Relaxed surfaces of AlScO3 (C2/m)

Miller indices refer to the conventional cell with roughly a = 12.5 Å, b = 3.1 Å, c = 5.8 Å, beta = 103.0°. A slab's termination, or an adsorbate's site, needn't be the most stable one. Unless it was free, the lattice is the bulk crystal's, which may come from another functional.

A (001) slab (4 Al, 12 O and 4 Sc atoms), relaxed in r2SCAN:
20
Lattice="3.1134 0 0 1.5567 6.3053 0 0 0 25.4802" pbc="T T F"
O 1.557 4.623 7.602
O 1.557 0.798 8.133
Sc 1.557 2.947 8.428
Al 1.557 6.151 8.417
O 3.113 3.055 9.618
O 1.557 5.802 10.209
Al 3.113 2.482 11.269
O 1.557 1.639 11.398
Sc 3.113 5.837 11.513
O 3.113 3.845 12.4
O 1.557 6.034 13.08
Sc 1.557 4.041 13.967
O 1.557 1.934 14.082
Al 3.113 1.091 14.211
O 3.113 4.077 15.272
O 3.113 0.518 15.862
Sc 1.557 0.626 17.052
Al 3.113 3.728 17.063
O 1.557 2.775 17.347
O 3.113 5.256 17.878

A (001) slab with F added as an adsorbate (8 Al, 1 F, 24 O and 8 Sc atoms, net moment 1 μB), relaxed in r2SCAN with the first 28 atoms held:
41
Lattice="6.2268 0 0 1.5567 6.3053 0 0 0 25.4802" pbc="T T F"
O 1.557 4.623 6.352
O 4.67 4.623 6.352
O 1.557 0.798 6.883
O 4.67 0.798 6.883
Sc 1.557 2.947 7.178
Sc 4.67 2.947 7.178
Al 1.557 6.151 7.167
Al 4.67 6.151 7.167
O 3.113 3.055 8.368
O 6.227 3.055 8.368
O 1.557 5.802 8.959
O 4.67 5.802 8.959
Al 3.113 2.482 10.019
Al 6.227 2.482 10.019
O 1.557 1.639 10.148
O 4.67 1.639 10.148
Sc 3.113 5.837 10.263
Sc 6.227 5.837 10.263
O 3.113 3.845 11.15
O 6.227 3.845 11.15
O 1.557 6.034 11.83
O 4.67 6.034 11.83
Sc 1.557 4.041 12.717
Sc 4.67 4.041 12.717
O 1.557 1.934 12.832
O 4.67 1.934 12.832
Al 3.113 1.091 12.961
Al 6.227 1.091 12.961
O 3.107 4.108 14.011
O 6.229 4.139 13.98
O 3.138 0.484 14.621
O 6.219 0.666 14.674
Al 6.273 3.717 15.712
Al 3.047 3.675 15.757
Sc 1.614 0.648 15.883
Sc 4.63 0.749 15.906
O 1.521 2.737 15.968
O 4.682 2.928 16.042
O 2.738 5.159 16.648
O 6.579 5.213 16.604
F 3.116 0.886 17.242

A (001) slab (8 Al, 24 O and 8 Sc atoms), relaxed in r2SCAN with the first 28 atoms held:
40
Lattice="6.2268 0 0 1.5567 6.3053 0 0 0 25.4802" pbc="T T F"
O 1.557 4.623 6.352
O 4.67 4.623 6.352
O 1.557 0.798 6.883
O 4.67 0.798 6.883
Sc 1.557 2.947 7.178
Sc 4.67 2.947 7.178
Al 1.557 6.151 7.167
Al 4.67 6.151 7.167
O 3.113 3.055 8.368
O 6.227 3.055 8.368
O 1.557 5.802 8.959
O 4.67 5.802 8.959
Al 3.113 2.482 10.019
Al 6.227 2.482 10.019
O 1.557 1.639 10.148
O 4.67 1.639 10.148
Sc 3.113 5.837 10.263
Sc 6.227 5.837 10.263
O 3.113 3.845 11.15
O 6.227 3.845 11.15
O 1.557 6.034 11.83
O 4.67 6.034 11.83
Sc 1.557 4.041 12.717
Sc 4.67 4.041 12.717
O 1.557 1.934 12.832
O 4.67 1.934 12.832
Al 3.113 1.091 12.961
Al 6.227 1.091 12.961
O 3.113 4.076 14.021
O 6.227 4.076 14.021
O 3.113 0.516 14.611
O 6.226 0.516 14.611
Sc 1.557 0.624 15.801
Sc 4.67 0.623 15.802
Al 3.112 3.726 15.813
Al 6.226 3.726 15.813
O 1.555 2.773 16.096
O 4.668 2.773 16.096
O 3.11 5.254 16.628
O 6.224 5.254 16.629

A (001) slab (8 Al, 24 O and 8 Sc atoms), relaxed in HSE06+D4 with the first 28 atoms held:
40
Lattice="6.2268 0 0 1.5567 6.3053 0 0 0 25.4802" pbc="T T F"
O 1.557 4.623 6.352
O 4.67 4.623 6.352
O 1.557 0.798 6.883
O 4.67 0.798 6.883
Sc 1.557 2.947 7.178
Sc 4.67 2.947 7.178
Al 1.557 6.151 7.167
Al 4.67 6.151 7.167
O 3.113 3.055 8.368
O 6.227 3.055 8.368
O 1.557 5.802 8.959
O 4.67 5.802 8.959
Al 3.113 2.482 10.019
Al 6.227 2.482 10.019
O 1.557 1.639 10.148
O 4.67 1.639 10.148
Sc 3.113 5.837 10.263
Sc 6.227 5.837 10.263
O 3.113 3.845 11.15
O 6.227 3.845 11.15
O 1.557 6.034 11.83
O 4.67 6.034 11.83
Sc 1.557 4.041 12.717
Sc 4.67 4.041 12.717
O 1.557 1.934 12.832
O 4.67 1.934 12.832
Al 3.113 1.091 12.961
Al 6.227 1.091 12.961
O 3.113 4.074 14.003
O 6.227 4.074 14.003
O 3.113 0.513 14.601
O 6.227 0.513 14.601
Sc 1.557 0.615 15.774
Sc 4.67 0.615 15.774
Al 3.113 3.72 15.786
Al 6.227 3.72 15.786
O 1.557 2.762 16.065
O 4.67 2.762 16.065
O 3.113 5.248 16.591
O 6.227 5.248 16.591

A (001) slab with F added as an adsorbate (8 Al, 1 F, 24 O and 8 Sc atoms, net moment 1 μB), relaxed in HSE06+D4 with the first 28 atoms held:
41
Lattice="6.2268 0 0 1.5567 6.3053 0 0 0 25.4802" pbc="T T F"
O 1.557 4.623 6.352
O 4.67 4.623 6.352
O 1.557 0.798 6.883
O 4.67 0.798 6.883
Sc 1.557 2.947 7.178
Sc 4.67 2.947 7.178
Al 1.557 6.151 7.167
Al 4.67 6.151 7.167
O 3.113 3.055 8.368
O 6.227 3.055 8.368
O 1.557 5.802 8.959
O 4.67 5.802 8.959
Al 3.113 2.482 10.019
Al 6.227 2.482 10.019
O 1.557 1.639 10.148
O 4.67 1.639 10.148
Sc 3.113 5.837 10.263
Sc 6.227 5.837 10.263
O 3.113 3.845 11.15
O 6.227 3.845 11.15
O 1.557 6.034 11.83
O 4.67 6.034 11.83
Sc 1.557 4.041 12.717
Sc 4.67 4.041 12.717
O 1.557 1.934 12.832
O 4.67 1.934 12.832
Al 3.113 1.091 12.961
Al 6.227 1.091 12.961
O 3.107 4.11 13.993
O 6.229 4.138 13.963
O 3.137 0.478 14.61
O 6.218 0.673 14.667
Al 3.043 3.674 15.731
Al 6.277 3.711 15.687
Sc 1.612 0.644 15.858
Sc 4.629 0.748 15.878
O 1.522 2.728 15.938
O 4.681 2.926 16.012
O 2.711 5.16 16.606
O 6.599 5.21 16.566
F 3.117 0.878 17.213
